Relaxed structures: I-42d AgAlTe2(101) on P63/mmc SrAgP(0001)

3 cells of AgAlTe2(101) on 8 of SrAgP(0001), with [11-1] along [01-10]; the film is strained by +3.3% and +0.1% in the plane and −1.6% along its normal. The learned potential PET-MAD placed the film on the substrate, for up to three pairs of terminations. DFT then relaxed up to 6 Å on each side of the interface, with the rest of the substrate held and the rest of the film rigid, and the same atoms of each slab alone.

The interface (72 Ag, 24 Al, 48 P, 48 Sr and 48 Te atoms), relaxed in r2SCAN+rVV10:
240
Lattice="-6.591 -3.8053 0 8.7879 -15.2212 0 0 0 60.48" pbc="T T F"
Sr 2.284 -18.974 7.374
Sr 0.087 -15.168 7.374
Sr -2.11 -11.363 7.374
Sr -4.307 -7.558 7.374
Ag 4.277 -12.753 8.827
Ag 2.08 -8.948 8.827
Ag -0.117 -5.142 8.827
Ag -2.314 -1.337 8.827
P 6.592 -13.952 8.901
P 4.395 -10.147 8.901
P 2.198 -6.341 8.901
P 0.001 -2.536 8.901
Ag 2.281 -16.441 9.115
Ag 0.084 -12.635 9.115
Ag -2.113 -8.83 9.115
Ag -4.31 -5.025 9.115
P 2.163 -13.971 9.263
P -0.034 -10.166 9.263
P -2.231 -6.36 9.263
P -4.428 -2.555 9.263
Sr 4.436 -15.197 11.064
Sr 2.239 -11.392 11.064
Sr 6.558 -11.436 11.125
Sr 0.042 -7.587 11.064
Sr 4.361 -7.631 11.125
Sr -2.155 -3.781 11.064
Sr 2.164 -3.825 11.125
Sr -0.033 -0.02 11.125
P 2.197 -16.49 13.153
Ag 2.197 -13.953 13.153
Ag 6.591 -13.953 13.153
P 0 -12.684 13.153
P 4.394 -12.684 13.153
Ag 0 -10.147 13.153
Ag 4.394 -10.147 13.153
P -2.197 -8.879 13.153
P 2.197 -8.879 13.153
Ag -2.197 -6.342 13.153
Ag 2.197 -6.342 13.153
P -4.394 -5.074 13.153
P 0 -5.074 13.153
Ag -4.394 -2.537 13.153
Ag 0 -2.537 13.153
P -2.197 -1.268 13.153
Sr 4.394 -15.221 15.216
Sr 2.197 -11.416 15.216
Sr 6.591 -11.416 15.216
Sr 0 -7.611 15.216
Sr 4.394 -7.611 15.216
Sr -2.197 -3.805 15.216
Sr 2.197 -3.805 15.216
Sr 0 0 15.216
Ag 2.197 -16.49 17.278
P 2.197 -13.953 17.278
P 6.591 -13.953 17.278
Ag 0 -12.684 17.278
Ag 4.394 -12.684 17.278
P 0 -10.147 17.278
P 4.394 -10.147 17.278
Ag -2.197 -8.879 17.278
Ag 2.197 -8.879 17.278
P -2.197 -6.342 17.278
P 2.197 -6.342 17.278
Ag -4.394 -5.074 17.278
Ag 0 -5.074 17.278
P -4.394 -2.537 17.278
P 0 -2.537 17.278
Ag -2.197 -1.268 17.278
Sr 4.394 -15.221 19.341
Sr 2.197 -11.416 19.341
Sr 6.591 -11.416 19.341
Sr 0 -7.611 19.341
Sr 4.394 -7.611 19.341
Sr -2.197 -3.805 19.341
Sr 2.197 -3.805 19.341
Sr 0 0 19.341
P 2.197 -16.49 21.404
Ag 2.197 -13.953 21.404
Ag 6.591 -13.953 21.404
P 0 -12.684 21.404
P 4.394 -12.684 21.404
Ag 0 -10.147 21.404
Ag 4.394 -10.147 21.404
P -2.197 -8.879 21.404
P 2.197 -8.879 21.404
Ag -2.197 -6.342 21.404
Ag 2.197 -6.342 21.404
P -4.394 -5.074 21.404
P 0 -5.074 21.404
Ag -4.394 -2.537 21.404
Ag 0 -2.537 21.404
P -2.197 -1.268 21.404
Sr 4.394 -15.221 23.467
Sr 2.197 -11.416 23.467
Sr 6.591 -11.416 23.467
Sr 0 -7.611 23.467
Sr 4.394 -7.611 23.467
Sr -2.197 -3.805 23.467
Sr 2.197 -3.805 23.467
Sr 0 0 23.467
Ag 2.197 -16.49 25.53
P 2.197 -13.953 25.53
P 6.591 -13.953 25.53
Ag 0 -12.684 25.53
Ag 4.394 -12.684 25.53
P 0 -10.147 25.53
P 4.394 -10.147 25.53
Ag -2.197 -8.879 25.53
Ag 2.197 -8.879 25.53
P -2.197 -6.342 25.53
P 2.197 -6.342 25.53
Ag -4.394 -5.074 25.53
Ag 0 -5.074 25.53
P -4.394 -2.537 25.53
P 0 -2.537 25.53
Ag -2.197 -1.268 25.53
Sr 2.255 -11.387 27.525
Sr 4.348 -7.635 27.548
Sr 4.438 -15.249 27.61
Sr 6.592 -11.465 27.554
Sr 0.038 -7.581 27.565
Sr -6.579 -3.812 27.626
Sr -2.216 -3.783 27.615
Sr 2.148 -3.793 27.615
P 0.047 -12.626 29.174
P -0.059 -5.12 29.398
P 2.193 -16.391 29.535
Ag 2.126 -13.923 29.614
Ag -0.058 -10.186 29.62
P -4.359 -5.094 29.573
P 4.403 -12.658 29.706
Ag 4.516 -10.147 29.706
P 2.212 -8.893 29.693
Ag -2.207 -6.391 29.75
Ag 0.023 -2.5 29.736
P -2.241 -1.317 29.674
Ag 6.799 -14.074 29.797
Ag 2.175 -6.226 29.797
Ag 4.273 -17.812 29.88
P -2.169 -8.901 29.971
Ag 6.678 -11.592 31.024
Ag 4.331 -7.693 31.027
Sr 4.415 -15.044 31.517
Sr 2.112 -11.447 31.475
Sr 0.133 -7.683 31.617
Ag -4.437 -6.505 31.646
Sr -2.021 -3.809 31.63
Ag -2.956 -9.114 32.367
Te -0.819 -13.148 32.801
Te 4.114 -17.771 33.034
Te 0.887 -4.904 33.031
Ag 6.183 -16.276 34.145
Te 6.746 -13.525 34.088
Te 1.742 -9.498 34.239
Te -3.014 -6 34.277
Ag 0.945 -12.182 34.757
Al 2.658 -16.834 34.879
Al 4.317 -8.909 34.878
Al -0.665 -5.046 35.063
Te 2.845 -14.142 35.282
Te -2.388 -10.061 35.275
Te -0.735 -2.468 35.599
Al 5.161 -13.136 36.14
Al -4.864 -5.444 36.107
Al -0.042 -9.276 36.189
Te 5.069 -10.552 36.812
Te 3.656 -18.15 36.904
Te 0.035 -6.749 36.921
Ag 1.014 -13.372 37.554
Ag 2.479 -5.762 37.554
Ag -2.647 -1.956 37.554
Te 6.04 -14.466 38.243
Te 0.914 -10.661 38.243
Te -4.213 -6.856 38.243
Ag 2.032 -17.511 38.979
Ag 3.497 -9.9 38.979
Ag -1.629 -6.095 38.979
Te 2.03 -14.809 39.717
Te 3.495 -7.199 39.717
Te -1.631 -3.394 39.717
Al 4.494 -14.085 40.334
Al -0.633 -10.279 40.334
Al 0.832 -2.669 40.334
Te 4.543 -11.515 41.004
Te -0.584 -7.71 41.004
Te -5.71 -3.905 41.004
Al 0.336 -14.413 41.689
Al 1.8 -6.802 41.689
Al -3.326 -2.997 41.689
Te 5.378 -15.628 42.279
Te 0.252 -11.823 42.279
Te 1.716 -4.213 42.279
Ag 7.891 -14.697 43.069
Ag 2.764 -10.892 43.069
Ag -2.362 -7.087 43.069
Te 1.199 -15.791 43.759
Te 2.664 -8.181 43.759
Te -2.463 -4.375 43.759
Ag 3.783 -15.031 44.495
Ag -1.344 -11.225 44.495
Ag 0.121 -3.615 44.495
Te 3.78 -12.329 45.233
Te -1.346 -8.524 45.233
Te 0.119 -0.913 45.233
Al 6.244 -11.604 45.849
Al 1.117 -7.799 45.849
Al -4.009 -3.994 45.849
Te 4.828 -16.646 46.52
Te -0.298 -12.841 46.52
Te 1.167 -5.23 46.52
Al 7.212 -15.738 47.205
Al 2.086 -11.933 47.205
Al -3.041 -8.127 47.205
Te 7.128 -13.148 47.795
Te 2.002 -9.343 47.795
Te -3.124 -5.538 47.795
Ag 3.039 -16.029 48.623
Ag 4.503 -8.418 48.623
Ag -0.623 -4.613 48.623
Te 2.922 -13.312 49.271
Te -2.204 -9.506 49.271
Te -0.74 -1.896 49.271
Ag 5.565 -12.794 50.099
Ag 0.439 -8.989 50.099
Ag -4.688 -5.183 50.099
Te 4.079 -17.635 50.661
Te 5.544 -10.025 50.661
Te 0.417 -6.219 50.661
Al 1.392 -12.942 51.388
Al 2.857 -5.331 51.388
Al -2.269 -1.526 51.388
Al 2.035 -16.753 51.953
Al 3.5 -9.142 51.953
Al -1.626 -5.337 51.953
Te 6.44 -14.262 52.312
Te 1.313 -10.457 52.312
Te -3.813 -6.651 52.312
Te 2.269 -14.558 53.218
Te 3.733 -6.947 53.218
Te -1.393 -3.142 53.218

The strained slab of I-42d AgAlTe2(101) alone (24 Ag, 24 Al and 48 Te atoms), relaxed in r2SCAN+rVV10:
96
Lattice="-6.591 -3.8053 0 8.7879 -15.2212 0 0 0 34.56" pbc="T T F"
Te 4.012 -16.522 6.881
Te -1.114 -12.717 6.88
Te 0.351 -5.106 6.88
Ag 6.249 -11.301 7.634
Ag 1.123 -7.495 7.634
Ag -4.004 -3.69 7.634
Ag 6.293 -16.431 8.362
Ag 1.167 -12.625 8.361
Ag 2.632 -5.015 8.362
Te 6.952 -13.61 8.706
Te 1.825 -9.805 8.705
Te -3.3 -6 8.706
Al 2.854 -16.565 9.183
Al 4.319 -8.955 9.183
Al -0.807 -5.149 9.183
Te 2.855 -14.004 9.988
Te -2.271 -10.199 9.988
Te -0.807 -2.588 9.988
Al 5.244 -13.053 10.64
Al 0.118 -9.248 10.64
Al -5.008 -5.442 10.64
Te 3.658 -18.081 11.219
Te 5.123 -10.47 11.219
Te -0.003 -6.665 11.219
Ag 1.032 -13.376 12.019
Ag 2.497 -5.766 12.019
Ag -2.63 -1.96 12.019
Te 6.058 -14.47 12.709
Te 0.931 -10.665 12.709
Te -4.195 -6.86 12.709
Ag 2.05 -17.515 13.444
Ag 3.515 -9.904 13.444
Ag -1.612 -6.099 13.444
Te 2.048 -14.813 14.183
Te 3.513 -7.203 14.183
Te -1.614 -3.398 14.183
Al 4.511 -14.089 14.799
Al -0.615 -10.283 14.799
Al 0.85 -2.673 14.799
Te 4.56 -11.52 15.47
Te -0.566 -7.714 15.47
Te -5.692 -3.909 15.47
Al 0.353 -14.417 16.154
Al 1.818 -6.806 16.154
Al -3.308 -3.001 16.154
Te 5.396 -15.632 16.744
Te 0.27 -11.827 16.744
Te 1.734 -4.216 16.744
Ag 7.908 -14.701 17.535
Ag 2.782 -10.896 17.535
Ag -2.344 -7.091 17.535
Te 1.217 -15.795 18.224
Te 2.681 -8.185 18.224
Te -2.445 -4.38 18.224
Ag 3.8 -15.035 18.96
Ag -1.326 -11.229 18.96
Ag 0.139 -3.619 18.96
Te 3.798 -12.333 19.698
Te -1.328 -8.528 19.698
Te 0.136 -0.917 19.698
Al 6.261 -11.608 20.315
Al 1.135 -7.803 20.315
Al -3.991 -3.998 20.315
Te 4.846 -16.65 20.985
Te -0.28 -12.845 20.985
Te 1.184 -5.234 20.985
Al 7.23 -15.742 21.67
Al 2.103 -11.937 21.67
Al -3.023 -8.131 21.67
Te 7.146 -13.152 22.26
Te 2.02 -9.347 22.26
Te -3.107 -5.542 22.26
Ag 3.056 -16.033 23.089
Ag 4.521 -8.422 23.089
Ag -0.605 -4.617 23.089
Te 2.94 -13.316 23.737
Te -2.187 -9.51 23.737
Te -0.722 -1.9 23.737
Ag 5.583 -12.798 24.565
Ag 0.456 -8.993 24.565
Ag -4.67 -5.187 24.565
Te 4.097 -17.639 25.127
Te 5.561 -10.029 25.127
Te 0.435 -6.223 25.127
Al 1.41 -12.946 25.854
Al 2.875 -5.335 25.854
Al -2.252 -1.53 25.854
Al 2.053 -16.757 26.419
Al 3.518 -9.146 26.419
Al -1.609 -5.341 26.419
Te 6.457 -14.266 26.778
Te 1.331 -10.461 26.778
Te -3.795 -6.655 26.778
Te 2.287 -14.562 27.683
Te 3.751 -6.951 27.683
Te -1.375 -3.146 27.683

The interface (72 Ag, 24 Al, 48 P, 48 Sr and 48 Te atoms), relaxed in r2SCAN+rVV10:
240
Lattice="-6.591 -3.8053 0 8.7879 -15.2212 0 0 0 60.48" pbc="T T F"
Sr 2.284 -18.974 7.033
Sr 0.087 -15.168 7.033
Sr -2.11 -11.363 7.033
Sr -4.307 -7.558 7.033
Ag 4.277 -12.753 8.486
Ag 2.08 -8.948 8.486
Ag -0.117 -5.142 8.486
Ag -2.314 -1.337 8.486
P 6.592 -13.952 8.559
P 4.395 -10.147 8.559
P 2.198 -6.341 8.559
P 0.001 -2.536 8.559
Ag 2.281 -16.441 8.774
Ag 0.084 -12.635 8.774
Ag -2.113 -8.83 8.774
Ag -4.31 -5.025 8.774
P 2.163 -13.971 8.921
P -0.034 -10.166 8.921
P -2.231 -6.36 8.921
P -4.428 -2.555 8.921
Sr 4.436 -15.197 10.723
Sr 2.239 -11.392 10.723
Sr 0.042 -7.587 10.723
Sr -2.155 -3.781 10.723
Sr 6.558 -11.436 10.783
Sr 4.361 -7.631 10.783
Sr 2.164 -3.825 10.783
Sr -0.033 -0.02 10.783
P 2.197 -16.49 12.811
Ag 2.197 -13.953 12.811
Ag 6.591 -13.953 12.811
P 0 -12.684 12.811
P 4.394 -12.684 12.811
Ag 0 -10.147 12.811
Ag 4.394 -10.147 12.811
P -2.197 -8.879 12.811
P 2.197 -8.879 12.811
Ag -2.197 -6.342 12.811
Ag 2.197 -6.342 12.811
P -4.394 -5.074 12.811
P 0 -5.074 12.811
Ag -4.394 -2.537 12.811
Ag 0 -2.537 12.811
P -2.197 -1.268 12.811
Sr 4.394 -15.221 14.874
Sr 2.197 -11.416 14.874
Sr 6.591 -11.416 14.874
Sr 0 -7.611 14.874
Sr 4.394 -7.611 14.874
Sr -2.197 -3.805 14.874
Sr 2.197 -3.805 14.874
Sr 0 0 14.874
Ag 2.197 -16.49 16.937
P 2.197 -13.953 16.937
P 6.591 -13.953 16.937
Ag 0 -12.684 16.937
Ag 4.394 -12.684 16.937
P 0 -10.147 16.937
P 4.394 -10.147 16.937
Ag -2.197 -8.879 16.937
Ag 2.197 -8.879 16.937
P -2.197 -6.342 16.937
P 2.197 -6.342 16.937
Ag -4.394 -5.074 16.937
Ag 0 -5.074 16.937
P -4.394 -2.537 16.937
P 0 -2.537 16.937
Ag -2.197 -1.268 16.937
Sr 4.394 -15.221 19
Sr 2.197 -11.416 19
Sr 6.591 -11.416 19
Sr 0 -7.611 19
Sr 4.394 -7.611 19
Sr -2.197 -3.805 19
Sr 2.197 -3.805 19
Sr 0 0 19
P 2.197 -16.49 21.063
Ag 2.197 -13.953 21.063
Ag 6.591 -13.953 21.063
P 0 -12.684 21.063
P 4.394 -12.684 21.063
Ag 0 -10.147 21.063
Ag 4.394 -10.147 21.063
P -2.197 -8.879 21.063
P 2.197 -8.879 21.063
Ag -2.197 -6.342 21.063
Ag 2.197 -6.342 21.063
P -4.394 -5.074 21.063
P 0 -5.074 21.063
Ag -4.394 -2.537 21.063
Ag 0 -2.537 21.063
P -2.197 -1.268 21.063
Sr 4.394 -15.221 23.126
Sr 2.197 -11.416 23.126
Sr 6.591 -11.416 23.126
Sr 0 -7.611 23.126
Sr 4.394 -7.611 23.126
Sr -2.197 -3.805 23.126
Sr 2.197 -3.805 23.126
Sr 0 0 23.126
Ag 2.197 -16.49 25.188
P 2.197 -13.953 25.188
P 6.591 -13.953 25.188
Ag 0 -12.684 25.188
Ag 4.394 -12.684 25.188
P 0 -10.147 25.188
P 4.394 -10.147 25.188
Ag -2.197 -8.879 25.188
Ag 2.197 -8.879 25.188
P -2.197 -6.342 25.188
P 2.197 -6.342 25.188
Ag -4.394 -5.074 25.188
Ag 0 -5.074 25.188
P -4.394 -2.537 25.188
P 0 -2.537 25.188
Ag -2.197 -1.268 25.188
Sr 0.041 -7.611 27.236
Sr -2.157 -3.748 27.241
Sr 4.447 -15.16 27.301
Sr 2.229 -11.424 27.272
Sr 4.341 -7.659 27.318
Sr 2.124 -3.832 27.315
Sr 8.704 -15.216 27.36
Sr 6.554 -11.478 27.367
P 2.263 -16.488 29.071
P 0.004 -12.669 29.094
P -2.205 -8.873 29.054
P -4.352 -5.034 29.106
Ag -2.256 -6.337 29.178
Ag -0.047 -10.179 29.272
P 2.147 -8.893 29.319
Ag -4.401 -2.543 29.277
P -2.201 -1.276 29.324
Ag 2.153 -14.002 29.355
P 4.359 -12.695 29.358
P -0.015 -5.089 29.373
Ag 4.471 -10.113 29.54
Ag 2.264 -6.317 29.535
Ag 0.117 -2.444 29.562
Ag 6.792 -13.788 29.997
Sr -0.31 -7.633 31.117
Sr -2.199 -3.828 31.167
Sr 4.422 -15.32 31.294
Sr 2.11 -11.505 31.25
Al 6.788 -13.111 32.541
Te 1.605 -14.563 32.7
Te 0.608 -2.08 32.734
Te 1.687 -8.805 33.274
Te 4.482 -11.721 33.671
Te -2.618 -8.973 33.826
Te -3.589 -2.478 33.799
Al -5.538 -4.103 34.572
Al 2.67 -13.267 34.68
Al -0.272 -9.764 34.666
Al -0.981 -2.773 34.716
Al 2.018 -6.673 34.763
Te -0.362 -5.52 34.832
Te 7.753 -14.046 35.065
Te 0.279 -12.156 35.338
Ag 4.629 -10.037 35.84
Ag 5.998 -15.97 35.865
Ag -2.401 -7.091 35.948
Te -4.624 -5.564 36.637
Te 3.571 -14.604 36.747
Te 2.677 -8.197 36.789
Ag -0.05 -3.749 37.117
Ag 0.626 -10.168 37.239
Ag 1.484 -16.343 37.385
Te 5.748 -11.184 38.147
Te -1.576 -8.647 38.147
Te -2.308 -2.305 38.147
Al 3.888 -12.955 38.764
Al 3.156 -6.613 38.764
Al -4.167 -4.076 38.764
Te 2.371 -18.055 39.434
Te 1.639 -11.713 39.434
Te 0.907 -5.371 39.434
Al 6.984 -15.86 40.119
Al -0.34 -13.323 40.119
Al -1.072 -6.981 40.119
Te 4.783 -14.493 40.709
Te 4.051 -8.151 40.709
Te -3.273 -5.614 40.709
Ag 2.72 -16.203 41.499
Ag 1.988 -9.861 41.499
Ag 1.256 -3.519 41.499
Te 0.423 -14.761 42.189
Te -0.31 -8.418 42.189
Te -1.042 -2.076 42.189
Ag 5.063 -12.812 42.925
Ag -2.26 -10.275 42.925
Ag -2.992 -3.933 42.925
Te 3.457 -17.802 43.663
Te 2.725 -11.46 43.663
Te 1.992 -5.117 43.663
Al 0.865 -13.23 44.279
Al 0.133 -6.888 44.279
Al -0.599 -0.546 44.279
Te 5.939 -14.525 44.95
Te -1.384 -11.989 44.95
Te -2.116 -5.646 44.95
Al 3.961 -16.136 45.635
Al 3.228 -9.794 45.635
Al -4.095 -7.257 45.635
Te 1.76 -14.768 46.225
Te 1.028 -8.426 46.225
Te 0.295 -2.084 46.225
Ag 6.288 -12.673 47.015
Ag -1.035 -10.137 47.015
Ag -1.767 -3.795 47.015
Te 3.991 -11.231 47.705
Te -3.333 -8.694 47.705
Te -4.065 -2.352 47.705
Ag 2.04 -13.088 48.441
Ag 1.308 -6.746 48.441
Ag -6.015 -4.209 48.441
Te 7.051 -14.279 49.185
Te -0.272 -11.742 49.185
Te -1.004 -5.4 49.185
Al 5.215 -16.058 49.794
Al 4.483 -9.715 49.794
Al -2.84 -7.179 49.794
Te 2.934 -14.833 50.435
Te 2.201 -8.491 50.435
Te -5.122 -5.954 50.435
Al 1 -16.489 51.229
Al 0.267 -10.147 51.229
Al -0.465 -3.805 51.229
Te 5.249 -11.42 51.673
Te -2.075 -8.883 51.673
Te -2.807 -2.541 51.673
Ag 2.659 -12.636 52.058
Ag 1.927 -6.294 52.058
Ag -5.396 -3.757 52.058
Ag 7.144 -15.653 52.733
Ag -0.179 -13.117 52.733
Ag -0.911 -6.774 52.733
Te 1.813 -17.311 53.539
Te 1.081 -10.969 53.539
Te 0.349 -4.627 53.539

The strained slab of I-42d AgAlTe2(101) alone (24 Ag, 24 Al and 48 Te atoms), relaxed in r2SCAN+rVV10:
96
Lattice="-6.591 -3.8053 0 8.7879 -15.2212 0 0 0 34.56" pbc="T T F"
Te 2.074 -14.745 6.861
Te 1.343 -8.403 6.857
Te 0.611 -2.06 6.858
Te 4.495 -11.4 7.849
Te -2.827 -8.865 7.849
Te -3.559 -2.523 7.85
Al 6.921 -12.257 8.14
Al -0.4 -9.719 8.139
Al -1.132 -3.377 8.139
Al 2.651 -13.059 8.735
Al 1.918 -6.718 8.733
Al -5.406 -4.181 8.734
Te 7.665 -14.355 9.425
Te 0.341 -11.819 9.425
Te -0.391 -5.476 9.425
Ag 5.535 -16.093 10.073
Ag 4.803 -9.75 10.073
Ag -2.52 -7.214 10.073
Te 3.39 -14.467 10.842
Te 2.657 -8.124 10.842
Te -4.666 -5.588 10.842
Ag 1.437 -16.356 11.523
Ag 0.705 -10.014 11.522
Ag -0.027 -3.672 11.522
Te 5.714 -11.18 12.31
Te -1.609 -8.643 12.31
Te -2.342 -2.301 12.31
Al 3.854 -12.951 12.926
Al 3.122 -6.609 12.926
Al -4.201 -4.072 12.926
Te 2.337 -18.051 13.597
Te 1.605 -11.709 13.597
Te 0.873 -5.367 13.597
Al 6.95 -15.856 14.281
Al -0.373 -13.319 14.281
Al -1.106 -6.977 14.281
Te 4.749 -14.489 14.871
Te 4.017 -8.146 14.871
Te -3.307 -5.609 14.871
Ag 2.686 -16.199 15.662
Ag 1.954 -9.857 15.662
Ag 1.222 -3.515 15.662
Te 0.389 -14.756 16.351
Te -0.344 -8.414 16.351
Te -1.076 -2.072 16.351
Ag 5.029 -12.808 17.087
Ag -2.294 -10.271 17.087
Ag -3.026 -3.929 17.087
Te 3.423 -17.797 17.825
Te 2.691 -11.455 17.825
Te 1.958 -5.113 17.825
Al 0.831 -13.226 18.442
Al 0.099 -6.884 18.442
Al -0.633 -0.542 18.442
Te 5.905 -14.521 19.113
Te -1.418 -11.984 19.113
Te -2.151 -5.642 19.113
Al 3.927 -16.132 19.797
Al 3.195 -9.789 19.797
Al -4.129 -7.253 19.797
Te 1.726 -14.764 20.387
Te 0.994 -8.422 20.387
Te 0.261 -2.08 20.387
Ag 6.255 -12.669 21.178
Ag -1.069 -10.132 21.178
Ag -1.801 -3.79 21.178
Te 4.689 -17.569 21.867
Te 3.957 -11.226 21.867
Te -3.366 -8.69 21.867
Ag 2.006 -13.084 22.603
Ag 1.274 -6.741 22.603
Ag -6.049 -4.205 22.603
Te 7.017 -14.275 23.348
Te -0.306 -11.738 23.348
Te -1.038 -5.396 23.348
Al 5.181 -16.053 23.956
Al 4.449 -9.711 23.956
Al -2.874 -7.174 23.956
Te 2.9 -14.829 24.597
Te 2.167 -8.487 24.597
Te -5.156 -5.95 24.597
Al 0.966 -16.485 25.391
Al 0.234 -10.143 25.391
Al -0.499 -3.801 25.391
Te 5.215 -11.416 25.835
Te -2.109 -8.879 25.835
Te -2.841 -2.537 25.835
Ag 2.625 -12.632 26.22
Ag 1.893 -6.289 26.22
Ag -5.43 -3.753 26.22
Ag 7.11 -15.649 26.895
Ag -0.213 -13.112 26.895
Ag -0.945 -6.77 26.895
Te 1.779 -17.307 27.701
Te 1.047 -10.965 27.701
Te 0.315 -4.623 27.701
